Relaxed crystal structures

Cs2LiScCl6 (R-3m), relaxed in r2SCAN+rVV10:
{"group": "R-3m", "cell": {"a": 7.222, "c": 35.647}, "sites": [["Cs", "6c", 0, 0, 0.126], ["Cs", "6c", 0, 0, 0.2893], ["Li", "6c", 0, 0, 0.411], ["Sc", "3a", 0, 0, 0], ["Sc", "3b", 0, 0, 0.5], ["Cl", "18h", 0.159, 0.841, 0.4584], ["Cl", "18h", 0.1627, 0.8373, 0.0401]]}

Cs2KScCl6 (Fm-3m), relaxed in LDA:
{"group": "Fm-3m", "cell": {"a": 10.555}, "sites": [["Cs", "8c", 0.25, 0.25, 0.25], ["K", "4b", 0.5, 0.5, 0.5], ["Sc", "4a", 0, 0, 0], ["Cl", "24e", 0.2307, 0, 0]]}

Cs2TlBiCl6 (P21/c), relaxed in r2SCAN+rVV10:
{"group": "P2_1/n", "cell": {"a": 7.531, "b": 8.259, "c": 11.313, "beta": 90.69}, "sites": [["Bi", "2a", 0, 0, 0], ["Tl", "2d", 0, 0, 0.5], ["Cs", "4e", 0.5285, 0.927, 0.2527], ["Cl", "4e", 0.0719, 0.014, 0.2348], ["Cl", "4e", 0.7, 0.1746, 0.0355], ["Cl", "4e", 0.1728, 0.2834, 0.9624]]}

Cs2PbHgCl6 (P21/c), relaxed in r2SCAN+rVV10:
{"group": "P2_1/n", "cell": {"a": 7.683, "b": 7.65, "c": 10.901, "beta": 90.1}, "sites": [["Pb", "2a", 0, 0, 0], ["Hg", "2d", 0, 0, 0.5], ["Cs", "4e", 0.5035, 0.9762, 0.2494], ["Cl", "4e", 0.0394, -0.0021, 0.2575], ["Cl", "4e", 0.7126, 0.228, 0.0197], ["Cl", "4e", 0.2294, 0.2867, 0.9796]]}

Cs2RbBiCl6 (P21/c), relaxed in r2SCAN+rVV10:
{"group": "P2_1/n", "cell": {"a": 7.625, "b": 8.341, "c": 11.358, "beta": 90.51}, "sites": [["Bi", "2a", 0, 0, 0], ["Rb", "2d", 0, 0, 0.5], ["Cs", "4e", 0.5282, 0.9249, 0.2519], ["Cl", "4e", 0.0857, 0.023, 0.2311], ["Cl", "4e", 0.7034, 0.1711, 0.04], ["Cl", "4e", 0.1669, 0.2809, 0.954]]}

Cs2PbHgCl6 (P21/m), relaxed in r2SCAN+rVV10:
{"group": "P2_1/m", "cell": {"a": 9.208, "b": 4.395, "c": 15.544, "beta": 87.4}, "sites": [["Pb", "2e", 0.1619, 0.25, 0.0629], ["Hg", "2e", 0.6721, 0.25, 0.4549], ["Cs", "2e", 0.4175, 0.25, 0.8192], ["Cs", "2e", 0.9218, 0.25, 0.6649], ["Cl", "2e", 0.2964, 0.25, 0.213], ["Cl", "2e", 0.0352, 0.25, 0.8799], ["Cl", "2e", 0.6627, 0.25, 0.0025], ["Cl", "2e", 0.7767, 0.25, 0.3076], ["Cl", "2e", 0.5347, 0.25, 0.5948], ["Cl", "2e", 0.17, 0.25, 0.4943]]}

Cs2AuICl6 (I4/mmm), relaxed in r2SCAN+rVV10:
{"group": "I4/mmm", "cell": {"a": 7.823, "c": 11.034}, "sites": [["Cs", "4d", 0, 0.5, 0.25], ["Au", "2a", 0, 0, 0], ["I", "2b", 0, 0, 0.5], ["Cl", "4e", 0, 0, 0.2702], ["Cl", "8h", 0.2101, 0.2101, 0]]}

Cs2AuICl6 (C2/m), relaxed in r2SCAN+rVV10:
{"group": "C2/m", "cell": {"a": 11.571, "b": 6.917, "c": 9.337, "beta": 115.65}, "sites": [["Cs", "4i", 0.2753, 0, 0.7463], ["Au", "2a", 0, 0, 0], ["I", "2d", 0, 0.5, 0.5], ["Cl", "4i", 0.2541, 0, 0.3543], ["Cl", "8j", 0.0691, 0.2366, 0.8815]]}

Cs2AuBrCl6 (C2/m), relaxed in r2SCAN+rVV10:
{"group": "C2/m", "cell": {"a": 11.604, "b": 6.981, "c": 9.001, "beta": 116.73}, "sites": [["Cs", "4i", 0.2724, 0, 0.7405], ["Au", "2a", 0, 0, 0], ["Br", "2d", 0, 0.5, 0.5], ["Cl", "4i", 0.2675, 0, 0.3454], ["Cl", "8j", 0.0637, 0.2341, 0.8723]]}

Cs2TlBiCl6 (P21/c), relaxed in r2SCAN+rVV10:
{"group": "P2_1/c", "cell": {"a": 6.946, "b": 11.326, "c": 8.969, "beta": 109.04}, "sites": [["Bi", "2a", 0, 0, 0], ["Tl", "2c", 0, 0, 0.5], ["Cs", "4e", 0.4941, 0.2626, 0.1206], ["Cl", "4e", 0.9009, 0.2325, 0.9749], ["Cl", "4e", 0.2871, 0.044, 0.289], ["Cl", "4e", 0.2736, 0.043, 0.8481]]}

Cs2AuICl6 (P21/c), relaxed in r2SCAN+rVV10:
{"group": "P2_1/n", "cell": {"a": 9.214, "b": 6.715, "c": 11.566, "beta": 109.14}, "sites": [["Au", "2a", 0, 0, 0], ["I", "2d", 0, 0, 0.5], ["Cs", "4e", 0.4815, 0.972, 0.2309], ["Cl", "4e", 0.088, -0.0336, 0.2098], ["Cl", "4e", 0.6974, 0.2172, 0.069], ["Cl", "4e", 0.1519, 0.2781, 1.0179]]}

Cs2PbHgCl6 (C2/m), relaxed in r2SCAN+rVV10:
{"group": "C2/m", "cell": {"a": 13.761, "b": 4.182, "c": 10.72, "beta": 89.95}, "sites": [["Pb", "2a", 0, 0, 0], ["Hg", "2c", 0, 0, 0.5], ["Cs", "4i", 0.2501, 0, 0.2583], ["Cl", "4i", 0.9558, 0, 0.2616], ["Cl", "4i", 0.641, 0, 0.0383], ["Cl", "4i", 0.6263, 0, 0.4616]]}
